Relaxed point defects in Mg3HgS4 (I-42m)

Each is one defect in a periodic cell, named by the atoms that it adds and removes. Nearby atoms may have rearranged, and its site needn't be the most stable one. Unless it was free, the lattice is the bulk crystal's, which may come from another functional.

One S vacancy (Hg6Mg18S23, charge +2), relaxed in r2SCAN+rVV10:
47
Lattice="2.8525 -8.5576 -5.7008 2.8525 8.5576 -5.7008 8.5576 -2.8525 5.7008" pbc="T T T"
Mg 5.722 -2.878 -8.581
S 7.062 -4.357 -7.216
S 4.363 -1.346 -7.249
S 9.983 -1.399 -7.13
S 4.322 4.289 -7.147
Mg 5.704 -5.698 -5.725
Hg 8.518 -3 -5.691
Mg 5.373 -0.352 -5.371
S 4.399 -4.258 -4.257
S 12.788 -1.399 -4.274
S 4.298 7.068 -4.287
S 7.1 -7.029 -4.245
S 10.051 -4.34 -4.199
S 7.124 -1.409 -4.203
S 10.09 1.346 -4.194
S 4.301 1.402 -4.227
S 7.042 4.378 -4.199
Mg 6.049 -8.871 -3.226
Mg 2.562 -5.341 -3.244
Mg 11.397 -2.821 -2.868
Mg 8.594 -5.721 -2.833
Mg 5.734 -2.84 -2.778
Mg 2.827 0.028 -2.825
Mg 8.547 0.016 -2.831
Mg 5.707 2.829 -2.842
Mg 11.439 2.869 -2.793
Mg 8.56 5.721 -2.783
S 9.933 -7.209 -1.466
S 7.221 -4.233 -1.456
S 4.219 -1.46 -1.477
S 9.912 -1.488 -1.5
S 1.473 1.516 -1.487
S 7.201 1.502 -1.482
S 9.91 4.2 -1.479
Hg 11.387 -5.666 -0.082
Mg 2.842 -2.858 -0.056
Mg 8.541 -8.581 -0.04
Mg 8.591 -2.824 0.023
Hg 5.758 0.004 -0.043
Hg 11.295 -0.019 0.002
Mg 8.552 2.853 0.021
Hg 6.043 -5.359 0.397
S 9.947 -4.234 1.483
S 7.156 -1.5 1.483
S 9.915 1.486 1.483
Mg 8.542 -0.004 2.826
Hg 8.565 -2.845 5.58

One S vacancy (Hg6Mg18S23, charge -2), relaxed in r2SCAN+rVV10:
47
Lattice="2.8525 -8.5576 -5.7008 2.8525 8.5576 -5.7008 8.5576 -2.8525 5.7008" pbc="T T T"
Mg 5.565 2.565 -8.642
Mg 8.184 -0.038 -8.512
Mg 5.645 -2.588 -8.347
S 5.67 0.07 -7.693
S 9.848 -1.365 -7.253
S 4.348 4.162 -7.21
S 7.008 -4.228 -7.043
Hg 3.398 -2.438 -6.422
Hg 8.11 2.29 -6.236
Mg 5.59 -5.696 -5.662
Mg 5.749 5.527 -5.738
Hg 2.84 2.914 -5.571
Hg 8.642 -2.833 -5.543
Mg 6.158 0.451 -5.387
S 12.58 -1.42 -4.489
S 4.302 6.923 -4.399
S 6.892 -7.134 -4.157
S 4.18 -4.46 -4.172
S 9.971 1.315 -4.16
S 7.072 4.232 -4.209
S 10.109 -4.338 -4.088
S 7.083 -1.38 -4.075
S 4.355 1.418 -4.078
Mg 5.62 -2.998 -2.851
Mg 2.804 -0.09 -2.889
Mg 8.473 5.669 -2.879
Mg 8.473 -5.744 -2.814
Mg 11.656 -2.868 -2.712
Mg 8.638 -0.047 -2.694
Mg 5.685 2.958 -2.704
S 9.846 -7.211 -1.512
S 4.192 -1.539 -1.477
S 1.47 1.458 -1.524
S 9.893 4.14 -1.546
S 7.094 -4.304 -1.436
S 7.14 1.449 -1.35
S 10.028 -1.58 -1.348
Mg 8.373 -8.474 -0.106
Hg 11.367 5.646 -0.075
Mg 8.542 -3.013 0.035
Hg 5.571 -0.055 0.098
Mg 8.569 2.853 0.053
S 10.01 -4.349 1.404
S 7.174 -1.533 1.474
S 9.949 1.566 1.61
Mg 8.605 -5.791 2.76
Mg 8.482 0.008 2.877

One Mg vacancy (Hg6Mg17S24, charge -2), relaxed in r2SCAN+rVV10:
47
Lattice="2.8525 -8.5576 -5.7008 2.8525 8.5576 -5.7008 8.5576 -2.8525 5.7008" pbc="T T T"
Hg 5.705 0.012 -11.365
Mg 5.673 -2.82 -8.506
Mg 8.519 0.024 -8.511
Mg 5.73 2.828 -8.518
S 7.09 -4.327 -7.171
S 10.029 -1.386 -7.174
S 4.42 -1.276 -7.178
S 6.981 1.283 -7.189
S 4.313 4.322 -7.17
Hg 8.443 2.728 -5.859
Hg 2.988 -2.733 -5.829
Mg 5.704 -5.682 -5.697
Mg 11.383 0.008 -5.702
Mg 5.704 5.674 -5.701
Hg 8.419 -2.737 -5.575
Hg 2.965 2.714 -5.578
S 7.076 -7.078 -4.224
S 4.314 -4.325 -4.229
S 10.037 -4.323 -4.237
S 12.758 -1.357 -4.227
S 6.994 -1.279 -4.218
S 4.419 1.296 -4.209
S 10.023 1.392 -4.235
S 7.099 4.32 -4.238
S 4.345 7.06 -4.232
Mg 5.741 -2.821 -2.895
Mg 2.891 0.026 -2.892
Mg 8.531 -0.028 -2.887
Mg 5.677 2.833 -2.884
Mg 8.543 5.703 -2.854
Mg 8.566 -5.692 -2.849
Mg 11.432 -2.884 -2.807
S 9.922 -7.183 -1.463
S 7.184 -4.221 -1.47
S 4.211 -1.499 -1.472
S 9.932 -1.462 -1.471
S 1.481 1.482 -1.474
S 7.202 1.498 -1.472
S 9.934 4.227 -1.478
Mg 8.577 -2.857 -0.007
Hg 5.7 0.006 -0.039
Mg 8.566 2.858 0.016
S 9.938 -4.234 1.472
S 7.192 -1.481 1.476
S 9.94 1.48 1.473
Mg 8.566 -5.715 2.839
Mg 8.557 0.021 2.855

One interstitial S atom (Hg6Mg18S25, charge -2), loosely relaxed in r2SCAN+rVV10:
49
Lattice="2.8525 -8.5576 -5.7008 2.8525 8.5576 -5.7008 8.5576 -2.8525 5.7008" pbc="T T T"
Mg 5.813 -2.799 -8.491
Mg 8.639 -0.059 -8.423
S 4.239 4.536 -7.447
S 4.429 -1.324 -7.183
S 7.122 1.43 -7.19
S 10.109 -1.52 -7.091
S 7.122 -4.254 -7.045
Mg 5.72 -5.71 -5.701
Mg 11.423 0.009 -5.671
Mg 5.761 0.079 -5.702
Hg 8.607 -2.826 -5.473
S 6.894 4.542 -4.469
S 4.306 1.477 -4.381
S 10.118 1.567 -4.302
S 7.033 -7.074 -4.159
S 4.392 -4.307 -4.245
S 12.85 -1.318 -4.22
S 10.081 -4.428 -4.111
S 7.135 -1.187 -4.126
S 4.421 7.125 -4.149
Mg 2.805 0.115 -3.071
Mg 5.515 3.086 -3.078
Mg 11.5 -2.851 -2.889
Mg 5.746 -2.778 -2.907
Mg 8.551 -5.724 -2.763
Mg 2.871 -5.623 -2.845
Mg 8.594 0.34 -2.745
Mg 8.3 4.88 -2.388
S 7.406 2.32 -1.923
S 4.095 -1.425 -1.68
S 10.028 -1.385 -1.658
S 9.956 -7.34 -1.574
S 7.209 -4.107 -1.512
S 1.534 1.454 -1.467
S 10.03 3.892 -0.877
Mg 2.656 -2.71 -0.183
Hg 11.369 0.267 -0.187
Hg 11.455 -5.803 -0.15
Hg 5.394 -0.135 -0.057
Hg 5.674 -5.531 0.048
Mg 8.479 -2.552 -0.021
Hg 0.041 0.008 -0.034
S 7.748 -0.044 0.325
Mg 8.479 2.386 0.302
S 10.093 -4.154 1.151
S 10.158 1.3 1.791
S 7.349 -2.731 2.142
Mg 8.381 -5.104 2.686
Mg 8.35 -0.442 2.701

One interstitial S atom (Hg6Mg18S25, charge -1, atomic moments summing to 0.7 μB), relaxed in r2SCAN+rVV10:
49
Lattice="2.8525 -8.5576 -5.7008 2.8525 8.5576 -5.7008 8.5576 -2.8525 5.7008" pbc="T T T"
Mg 5.839 -2.722 -8.512
S 4.335 4.418 -7.279
S 4.405 -1.324 -7.168
S 7.098 1.421 -7.17
S 7.116 -4.241 -7.123
S 10.006 -1.361 -7.113
Hg 2.897 -2.865 -5.754
Mg 5.735 -5.62 -5.676
Mg 5.745 0.052 -5.681
Hg 8.613 -2.867 -5.551
S 12.855 -1.367 -4.287
S 4.274 1.421 -4.334
S 7.023 4.453 -4.349
S 4.389 7.174 -4.255
S 7.059 -6.964 -4.16
S 10.105 -4.429 -4.201
S 4.363 -4.292 -4.204
S 7.099 -1.319 -4.183
S 10.054 1.399 -4.228
Mg 5.531 3.039 -3.063
Mg 2.775 0.066 -2.984
Mg 2.866 -5.682 -2.872
Mg 11.52 -2.884 -2.937
Mg 5.731 -8.521 -2.832
Mg 8.586 -5.653 -2.763
Mg 5.726 -2.808 -2.842
Mg 8.535 0.077 -2.765
Mg 8.362 5.424 -2.565
S 7.095 1.793 -1.801
S 10.035 -1.506 -1.623
S 4.138 -1.417 -1.62
S 9.961 -7.222 -1.507
S 7.21 -4.126 -1.434
S 1.589 1.51 -1.419
S 9.842 3.945 -1.239
Hg 5.371 0.306 -0.31
Mg 2.805 -2.743 -0.09
Hg 11.351 0.094 -0.14
Mg 8.586 -8.541 0.009
Hg 5.742 -5.656 0.035
Mg 8.531 -2.636 0.03
Mg 8.451 2.414 0.16
S 7.671 -0.252 0.446
S 9.966 -4.228 1.325
S 10.166 1.482 1.646
S 7.499 -2.244 2.239
Mg 8.519 -5.567 2.793
Mg 8.579 -0.084 2.806
Hg 8.527 -2.892 5.503

One interstitial Mg atom (Hg6Mg19S24, charge +2), relaxed in r2SCAN+rVV10:
49
Lattice="2.8525 -8.5576 -5.7008 2.8525 8.5576 -5.7008 8.5576 -2.8525 5.7008" pbc="T T T"
Mg 5.711 -2.861 -8.554
Mg 8.383 0.014 -8.545
S 7.091 -4.354 -7.195
S 4.332 -1.369 -7.208
S 10.058 -1.339 -7.243
S 7.029 1.404 -7.161
S 4.339 4.333 -7.184
Mg 5.728 -5.718 -5.724
Hg 14.217 -2.869 -5.681
Mg 5.675 0.017 -5.713
Hg 2.901 2.833 -5.731
Hg 8.561 2.825 -5.722
Mg 5.664 5.664 -5.661
Hg 8.383 -2.97 -5.565
Mg 11.418 0.005 -5.614
Hg 3.009 -2.683 -5.548
S 4.355 -4.367 -4.254
S 7.133 -7.084 -4.187
S 10.081 -4.272 -4.245
S 12.797 -1.363 -4.214
S 7.057 -1.332 -4.221
S 4.313 1.336 -4.208
S 10.032 1.384 -4.233
S 7.066 4.296 -4.25
S 4.309 7.062 -4.233
Mg 8.566 -8.549 -2.996
Mg 2.844 -5.681 -2.853
Mg 5.695 -2.861 -2.881
Mg 2.814 -0.022 -2.875
Mg 8.59 0.004 -2.864
Mg 5.698 2.834 -2.894
Mg 8.588 -5.507 -2.812
Mg 11.413 -2.796 -2.828
Mg 11.409 2.819 -2.837
Mg 8.544 5.52 -2.827
S 9.925 -7.203 -1.538
S 4.144 -1.563 -1.512
S 9.91 -1.47 -1.458
S 7.25 1.544 -1.498
S 7.149 -4.166 -1.448
S 1.524 1.416 -1.416
S 9.953 4.176 -1.449
Hg 5.7 -0.02 -0.452
Mg 8.553 -2.831 -0.006
Mg 8.604 2.85 0.058
S 9.873 -4.233 1.463
S 7.153 -1.452 1.521
S 9.978 1.461 1.472
Mg 8.754 -0.019 2.889

One interstitial Hg atom (Hg7Mg18S24, charge +2), loosely relaxed in r2SCAN+rVV10:
49
Lattice="2.8525 -8.5576 -5.7008 2.8525 8.5576 -5.7008 8.5576 -2.8525 5.7008" pbc="T T T"
Mg 5.697 -2.864 -8.476
Mg 5.659 2.832 -8.544
Mg 8.391 -0.026 -8.374
S 10.03 -1.385 -7.166
S 4.349 4.349 -7.16
S 7.106 -4.345 -7.135
S 4.313 -1.377 -7.136
S 6.966 1.397 -7.083
Mg 5.717 -5.746 -5.76
Hg 8.56 -2.865 -5.65
Hg 8.525 2.821 -5.689
Hg 2.886 2.888 -5.701
Hg 14.188 -2.912 -5.598
Mg 5.643 -0.008 -5.635
Mg 5.638 5.696 -5.611
S 4.273 -4.455 -4.319
S 10.074 1.388 -4.285
S 7.058 -1.365 -4.177
S 12.739 -1.385 -4.205
S 7.123 4.404 -4.236
S 10.007 -4.329 -4.148
S 4.311 1.369 -4.137
S 4.317 7.064 -4.145
S 6.921 -6.937 -3.959
Mg 5.663 -3 -3.019
Mg 2.682 -0.04 -2.999
Mg 8.672 -0.004 -2.938
Mg 5.7 2.98 -2.932
Mg 11.404 -2.843 -2.798
Mg 11.389 2.818 -2.829
Mg 8.547 -5.557 -2.666
Mg 8.548 5.537 -2.655
S 4.026 -1.673 -1.696
S 7.313 1.615 -1.579
S 9.915 -7.222 -1.521
S 7.066 -4.136 -1.429
S 9.932 -1.436 -1.448
Hg 5.643 -0.02 -1.418
S 1.54 1.309 -1.365
S 9.924 4.079 -1.346
Mg 8.544 -2.834 -0.075
Mg 8.573 -8.576 -0.004
Hg 11.401 -5.713 -0.003
Mg 8.581 2.816 0.215
S 9.807 -4.283 1.385
Hg 5.733 -0.006 1.562
S 9.958 1.401 1.585
S 7.357 -1.668 1.752
Mg 8.726 -0.049 3.062

One interstitial Hg atom (Hg7Mg18S24, charge +1, atomic moments summing to 0.7 μB), relaxed in r2SCAN+rVV10:
49
Lattice="2.8525 -8.5576 -5.7008 2.8525 8.5576 -5.7008 8.5576 -2.8525 5.7008" pbc="T T T"
Hg 5.667 -0.05 -11.316
Mg 5.695 -2.876 -8.499
Mg 5.665 2.83 -8.531
Mg 8.397 -0.022 -8.354
S 4.31 -1.389 -7.153
S 10.033 -1.398 -7.156
S 4.321 4.338 -7.167
S 7.094 -4.367 -7.148
S 6.946 1.388 -7.049
Mg 5.771 -5.764 -5.683
Hg 2.844 -2.864 -5.672
Hg 8.563 -2.888 -5.672
Hg 8.525 2.848 -5.692
Mg 5.655 5.733 -5.682
Mg 5.617 -0.028 -5.626
S 4.27 -4.459 -4.317
S 10.088 1.387 -4.309
S 7.107 4.439 -4.259
S 10.004 -4.363 -4.163
S 7.06 -1.391 -4.211
S 12.748 -1.393 -4.2
S 4.281 1.38 -4.171
S 4.337 7.057 -4.145
S 6.842 -6.852 -3.796
Mg 5.668 -3 -3.019
Mg 2.681 -0.03 -3.004
Mg 8.656 -0.008 -2.976
Mg 5.692 2.973 -2.971
Mg 11.392 -2.863 -2.815
Mg 11.38 2.83 -2.837
Mg 8.556 5.536 -2.658
Mg 8.543 -5.549 -2.63
S 3.982 -1.711 -1.815
S 7.357 1.662 -1.727
S 9.93 -7.215 -1.51
S 9.904 -1.455 -1.473
S 7.078 -4.089 -1.395
S 1.596 1.331 -1.334
S 9.94 4.086 -1.323
Hg 5.638 -0.026 -1.242
Mg 8.591 -8.584 -0.016
Mg 8.518 -2.783 -0.005
Hg 11.41 0.024 -0.022
Mg 8.538 2.77 0.143
S 9.809 -4.282 1.375
Hg 5.763 0.027 1.48
S 9.935 1.403 1.566
S 7.442 -1.735 1.9
Mg 8.742 -0.049 3.087

S in place of one Mg atom (Hg6Mg17S25, charge +2), loosely relaxed in r2SCAN+rVV10:
48
Lattice="2.8525 -8.5576 -5.7008 2.8525 8.5576 -5.7008 8.5576 -2.8525 5.7008" pbc="T T T"
Mg 5.585 2.889 -8.596
Mg 5.814 -2.826 -8.496
Mg 8.514 -0.015 -8.512
S 7.106 -4.42 -7.212
S 9.969 -1.389 -7.157
S 4.323 4.427 -7.207
S 6.928 1.435 -7.097
S 4.392 -1.164 -6.977
S 5.647 0.075 -5.795
Mg 5.727 -5.769 -5.725
Hg 8.613 -2.979 -5.681
Mg 11.376 -0.034 -5.733
Hg 8.659 2.956 -5.483
S 4.4 1.308 -4.595
S 12.797 -1.382 -4.289
S 7.034 -7.082 -4.159
S 4.352 -4.418 -4.213
S 10.037 1.312 -4.197
S 7.022 4.378 -4.236
S 4.29 7.139 -4.221
S 10.102 -4.364 -4.126
S 7.155 -1.596 -4.125
Mg 11.391 -2.733 -2.884
Mg 2.894 -0.093 -2.925
Mg 8.507 -0.052 -2.856
Mg 5.783 2.82 -2.882
Mg 8.557 -5.725 -2.828
Mg 5.675 -2.929 -2.792
Mg 8.514 5.747 -2.847
S 1.571 1.444 -1.579
S 9.943 -7.233 -1.497
S 4.236 -1.474 -1.49
S 7.181 1.454 -1.467
S 9.87 4.234 -1.494
S 7.158 -4.295 -1.443
S 9.918 -1.465 -1.447
Hg 11.137 0.331 -0.232
Mg 2.825 -2.768 0.006
Mg 8.49 -2.831 -0.025
Hg 5.665 0.023 0.044
Mg 8.533 2.87 0.01
Hg 11.175 -5.972 0.262
S 9.886 -4.202 1.435
S 7.164 -1.475 1.476
S 9.932 1.573 1.567
Mg 8.494 -5.656 2.83
Mg 8.582 -0.041 2.83
Hg 8.576 -2.85 5.567

S in place of one Mg atom (Hg6Mg17S25, charge -2), loosely relaxed in r2SCAN+rVV10:
48
Lattice="2.8525 -8.5576 -5.7008 2.8525 8.5576 -5.7008 8.5576 -2.8525 5.7008" pbc="T T T"
Mg 5.603 -2.751 -8.531
S 10.137 -1.276 -7.377
S 7.001 -4.384 -7.315
S 4.36 -1.209 -7.205
S 6.942 1.307 -7.231
S 4.282 4.333 -7.184
Hg 8.768 -3.006 -6.223
Hg 8.425 2.75 -5.919
Mg 5.651 -5.607 -5.691
Hg 14.208 -2.806 -5.692
Mg 5.629 5.66 -5.659
Hg 2.921 2.709 -5.629
S 10.119 -4.368 -4.272
S 12.722 -1.302 -4.26
S 9.943 1.382 -4.251
S 7.044 -6.981 -4.249
S 4.275 -4.23 -4.245
S 6.312 -0.648 -4.196
S 4.298 1.307 -4.159
S 7.059 4.305 -4.239
S 4.289 7.101 -4.236
S 7.846 -2.162 -4.066
Mg 5.626 -8.454 -2.893
Mg 2.857 -5.681 -2.852
Mg 8.506 -5.563 -2.878
Mg 5.66 -2.682 -2.912
Mg 8.394 -0.005 -2.934
Mg 5.687 2.777 -2.914
Mg 11.375 2.821 -2.895
Mg 11.371 -2.813 -2.847
Mg 2.79 0.025 -2.826
S 9.849 -7.098 -1.488
S 9.897 -1.393 -1.47
S 1.414 1.551 -1.458
S 9.925 4.242 -1.517
S 7.091 -4.16 -1.43
S 4.11 -1.476 -1.39
S 7.192 1.542 -1.426
Hg 11.481 -5.517 -0.164
Hg 5.646 0.052 -0.055
Mg 8.499 -8.49 -0.018
Mg 8.561 -2.814 -0.022
Mg 8.632 2.837 0.01
S 7.192 -1.416 1.433
S 9.881 -4.215 1.473
S 9.953 1.476 1.481
Mg 5.742 -2.869 2.727
Mg 8.498 0.09 2.853

S in place of one Mg atom (Hg6Mg17S25, charge -4), relaxed in r2SCAN+rVV10:
48
Lattice="2.8525 -8.5576 -5.7008 2.8525 8.5576 -5.7008 8.5576 -2.8525 5.7008" pbc="T T T"
Mg 5.823 -2.749 -8.561
S 4.787 4.134 -7.661
S 7.138 -4.354 -7.253
S 7.147 1.375 -7.301
S 10.071 -1.374 -7.21
S 4.393 -1.313 -7.158
S 3.262 4.335 -6.143
Mg 5.821 0.086 -5.812
Mg 5.541 5.537 -5.808
Mg 5.728 -5.669 -5.728
Hg 2.996 -2.959 -5.707
Mg 11.48 -0.061 -5.677
Hg 8.585 -2.866 -5.642
Hg 14.227 -2.816 -5.634
S 10.094 -4.433 -4.414
S 7.183 -7.026 -4.287
S 7.051 -1.397 -4.312
S 10.079 1.368 -4.265
S 7.095 4.322 -4.319
S 4.401 -4.379 -4.235
S 12.815 -1.401 -4.235
S 4.478 7.132 -4.249
S 4.684 1.173 -4.061
Mg 11.492 -2.964 -3.022
Mg 8.598 -0.062 -2.976
Mg 2.829 0.031 -3.006
Mg 5.802 -8.485 -2.879
Mg 8.667 -5.686 -2.867
Mg 5.692 -2.884 -2.888
Mg 5.831 2.837 -2.868
Mg 11.526 2.695 -2.768
S 9.855 -1.709 -1.859
S 9.986 4.305 -1.655
S 9.948 -7.255 -1.5
S 7.259 -4.199 -1.492
S 4.147 -1.533 -1.51
S 7.342 1.448 -1.504
S 1.526 1.433 -1.44
Hg 5.725 -5.788 -0.168
Hg 5.661 -0.013 -0.187
Mg 8.795 2.836 -0.144
Mg 8.713 -2.766 -0.008
Hg 10.629 -0.768 0.794
S 9.925 -4.347 1.423
S 7.123 -1.461 1.384
S 9.694 1.898 1.808
Mg 5.674 -2.828 2.743
Mg 8.661 -0.067 2.748

S in place of one Mg atom (Hg6Mg17S25, charge +3, atomic moments summing to 0.7 μB), loosely relaxed in r2SCAN+rVV10:
48
Lattice="2.8525 -8.5576 -5.7008 2.8525 8.5576 -5.7008 8.5576 -2.8525 5.7008" pbc="T T T"
Mg 5.569 2.843 -8.56
Mg 5.82 -2.844 -8.536
Mg 8.533 -0.084 -8.538
S 7.076 -4.43 -7.214
S 4.339 4.413 -7.203
S 9.99 -1.387 -7.148
S 4.402 -1.156 -6.974
S 6.851 1.286 -6.95
Hg 8.668 -3.046 -5.781
S 5.624 0.053 -5.813
Mg 5.712 -5.793 -5.715
S 4.422 1.276 -4.641
S 12.815 -1.397 -4.297
S 4.347 -4.462 -4.173
S 7.201 -1.579 -4.165
S 10.07 1.339 -4.212
S 7.013 4.398 -4.232
S 4.28 7.133 -4.245
S 7.012 -7.09 -4.133
S 10.06 -4.347 -4.117
Mg 11.373 -2.708 -2.905
Mg 2.872 -0.102 -2.928
Mg 5.788 2.839 -2.868
Mg 8.542 -5.74 -2.811
Mg 5.624 -2.914 -2.796
Mg 8.518 0.051 -2.845
S 1.573 1.449 -1.594
S 9.954 -7.228 -1.499
S 7.157 -4.25 -1.477
S 4.241 -1.441 -1.494
S 9.886 -1.44 -1.486
S 9.868 4.221 -1.497
S 7.153 1.474 -1.445
Hg 11.096 0.374 -0.266
Mg 8.553 -8.588 -0.034
Mg 2.833 -2.754 -0.016
Mg 8.502 -2.816 -0.034
Mg 8.52 2.888 0.021
Hg 5.661 0.025 0.082
Hg 11.158 -6.036 0.313
Hg 5.926 -5.459 0.335
S 9.893 -4.208 1.411
S 7.167 -1.482 1.473
S 9.914 1.574 1.562
Mg 8.528 -5.644 2.845
Mg 8.577 -0.046 2.825
Mg 5.678 -2.808 2.861
Hg 8.578 -2.85 5.526

S in place of one Mg atom (Hg6Mg17S25, charge +1, atomic moments summing to 0.6 μB), loosely relaxed in r2SCAN+rVV10:
48
Lattice="2.8525 -8.5576 -5.7008 2.8525 8.5576 -5.7008 8.5576 -2.8525 5.7008" pbc="T T T"
Mg 5.753 -2.811 -8.473
Mg 8.592 -0.028 -8.535
S 7.09 -4.396 -7.216
S 10.035 -1.413 -7.162
S 7.163 1.457 -7.203
S 4.353 4.364 -7.174
S 4.21 -1.296 -7.024
S 5.342 0.217 -5.923
Mg 5.732 -5.75 -5.717
Hg 8.526 -2.874 -5.672
Mg 11.398 -0.039 -5.704
Mg 5.701 5.729 -5.664
S 4.213 1.329 -4.386
S 7.084 -7.092 -4.214
S 4.375 -4.373 -4.227
S 10.055 -4.342 -4.199
S 7.096 -1.441 -4.203
S 12.808 -1.368 -4.221
S 10.065 1.34 -4.207
S 7.074 4.328 -4.23
S 4.316 7.097 -4.194
Mg 8.559 -5.711 -2.854
Mg 11.354 -2.773 -2.889
Mg 8.524 -0.016 -2.888
Mg 5.745 2.817 -2.892
Mg 2.855 -5.695 -2.849
Mg 5.716 -2.866 -2.843
Mg 2.827 -0.109 -2.832
Mg 11.387 2.853 -2.836
Mg 8.555 5.699 -2.845
S 9.918 -7.227 -1.496
S 7.201 -4.233 -1.482
S 4.233 -1.507 -1.467
S 9.903 -1.451 -1.465
S 1.518 1.454 -1.513
S 7.182 1.467 -1.488
S 9.919 4.216 -1.469
Hg 11.221 0.222 -0.119
Mg 8.53 -2.838 -0.012
Hg 5.706 -0.002 0.006
Mg 8.53 2.867 -0.003
Hg 5.799 -5.665 0.072
Hg 11.232 -5.927 0.193
S 9.884 -4.23 1.465
S 7.183 -1.487 1.48
S 9.907 1.571 1.561
Mg 8.57 -0.03 2.846
Hg 8.561 -2.855 5.67

S in place of one Mg atom (Hg6Mg17S25, charge -1, atomic moments summing to 0.7 μB), loosely relaxed in r2SCAN+rVV10:
48
Lattice="2.8525 -8.5576 -5.7008 2.8525 8.5576 -5.7008 8.5576 -2.8525 5.7008" pbc="T T T"
Mg 8.471 0.071 -8.559
Mg 5.647 -2.754 -8.515
Mg 5.709 2.835 -8.534
S 7.04 -4.367 -7.253
S 10.108 -1.31 -7.307
S 6.944 1.278 -7.177
S 4.299 4.353 -7.211
S 4.417 -1.239 -7.13
Hg 8.91 -3.153 -6.147
Mg 5.658 -5.654 -5.689
Hg 14.227 -2.826 -5.704
Hg 2.847 2.852 -5.688
Mg 5.652 5.681 -5.688
S 4.259 -4.286 -4.257
S 9.972 1.413 -4.283
S 7.069 4.324 -4.253
S 7.041 -7.022 -4.229
S 10.108 -4.354 -4.226
S 12.741 -1.337 -4.247
S 6.149 -0.491 -4.234
S 4.225 1.397 -4.225
S 4.307 7.091 -4.241
S 7.635 -1.965 -4.124
Mg 8.503 -5.627 -2.855
Mg 5.605 -2.781 -2.907
Mg 2.79 0.031 -2.869
Mg 8.499 0.054 -2.926
Mg 5.675 2.802 -2.947
Mg 11.448 -2.825 -2.793
S 9.866 -7.131 -1.489
S 7.115 -4.159 -1.471
S 9.896 -1.417 -1.503
S 1.432 1.528 -1.471
S 7.168 1.519 -1.467
S 9.91 4.237 -1.513
S 4.141 -1.46 -1.44
Hg 5.567 -5.778 -0.221
Hg 11.463 -5.557 -0.167
Mg 8.531 -8.512 0.002
Mg 8.558 -2.817 -0.032
Hg 5.649 0.034 -0.018
Mg 8.602 2.835 -0.01
S 9.89 -4.214 1.446
S 7.2 -1.423 1.433
S 9.928 1.518 1.502
Mg 5.742 -2.854 2.74
Mg 8.529 -5.707 2.797
Mg 8.517 0.064 2.857

S in place of one Mg atom (Hg6Mg17S25, charge -3, atomic moments summing to 0.6 μB), relaxed in r2SCAN+rVV10:
48
Lattice="2.8525 -8.5576 -5.7008 2.8525 8.5576 -5.7008 8.5576 -2.8525 5.7008" pbc="T T T"
Mg 5.797 -2.788 -8.607
S 4.92 4.228 -7.78
S 7.126 -4.35 -7.255
S 7.085 1.349 -7.29
S 4.379 -1.358 -7.204
S 10.081 -1.361 -7.225
S 3.401 4.357 -6.274
Mg 5.813 0.005 -5.804
Hg 8.523 2.686 -5.828
Mg 5.603 5.558 -5.818
Mg 5.717 -5.685 -5.745
Hg 2.992 -2.935 -5.681
Hg 8.604 -2.858 -5.716
Mg 11.468 -0.055 -5.662
Hg 14.192 -2.82 -5.634
S 7.151 -7.037 -4.278
S 4.402 -4.378 -4.256
S 10.086 -4.386 -4.336
S 7.093 -1.408 -4.278
S 7.101 4.314 -4.31
S 4.452 7.121 -4.272
S 12.821 -1.371 -4.216
S 10.088 1.366 -4.231
S 4.591 1.17 -4.1
Mg 11.486 -2.895 -2.968
Mg 5.752 -8.496 -2.875
Mg 8.627 -5.692 -2.868
Mg 5.697 -2.901 -2.893
Mg 2.87 -0.043 -2.907
Mg 8.596 -0.032 -2.927
Mg 5.793 2.844 -2.891
Mg 11.55 2.737 -2.793
S 9.839 -1.671 -1.709
S 9.971 4.283 -1.623
S 9.919 -7.212 -1.468
S 7.196 -4.259 -1.492
S 4.226 -1.523 -1.469
S 1.517 1.435 -1.492
S 7.299 1.482 -1.51
Hg 5.702 0.016 -0.118
Mg 8.708 2.874 -0.1
Mg 8.592 -2.871 -0.035
Hg 10.858 -0.648 0.598
S 9.938 -4.269 1.421
S 7.19 -1.463 1.409
S 9.755 1.699 1.692
Mg 5.693 -2.837 2.75
Mg 8.572 -0.034 2.858

Mg in place of one S atom (Hg6Mg19S23, charge +2), relaxed in r2SCAN+rVV10:
48
Lattice="2.8525 -8.5576 -5.7008 2.8525 8.5576 -5.7008 8.5576 -2.8525 5.7008" pbc="T T T"
Mg 5.86 -2.919 -8.545
Mg 6.096 2.676 -8.106
S 4.704 -1.137 -7.25
S 4.358 4.267 -7.256
S 9.993 -1.59 -7.162
S 7.102 -4.421 -7.101
Hg 8.081 2.159 -6.207
Hg 3.122 -2.386 -5.936
Mg 11.34 -0.259 -5.767
Mg 5.771 5.629 -5.67
Mg 5.725 -5.762 -5.603
Hg 8.551 -3.078 -5.537
Mg 5.959 0.06 -5.482
S 10.167 1.295 -4.273
S 7.128 4.111 -4.35
S 4.373 1.323 -4.196
S 4.413 7.088 -4.202
S 7.192 -7.076 -4.143
S 4.255 -4.378 -4.13
S 7.18 -1.459 -4.099
S 13.001 -1.21 -4.09
S 10.142 -4.369 -4.02
Mg 8.504 5.557 -2.959
Mg 5.929 -8.672 -2.891
Mg 11.515 -2.743 -2.82
Mg 2.908 -0.083 -2.812
Mg 8.694 -0.053 -2.777
Mg 5.77 2.813 -2.813
Mg 8.603 -5.722 -2.65
Mg 5.765 -2.944 -2.721
Mg 11.159 2.866 -2.652
S 1.564 1.445 -1.457
S 9.944 -1.618 -1.361
S 4.27 -1.521 -1.421
S 7.282 1.447 -1.441
S 7.06 -4.442 -1.307
S 9.848 4.3 -1.315
S 10.067 -7.202 -1.203
Hg 5.807 -0.054 0.005
Hg 0.105 0.012 0.002
Mg 8.471 -3.011 0.066
Hg 11.369 -0.087 0.066
Mg 8.55 2.814 0.122
Mg 10.248 -7.134 1.453
S 9.963 -4.457 1.534
S 7.226 -1.535 1.569
S 9.992 1.464 1.552
Mg 8.607 -0.033 2.926
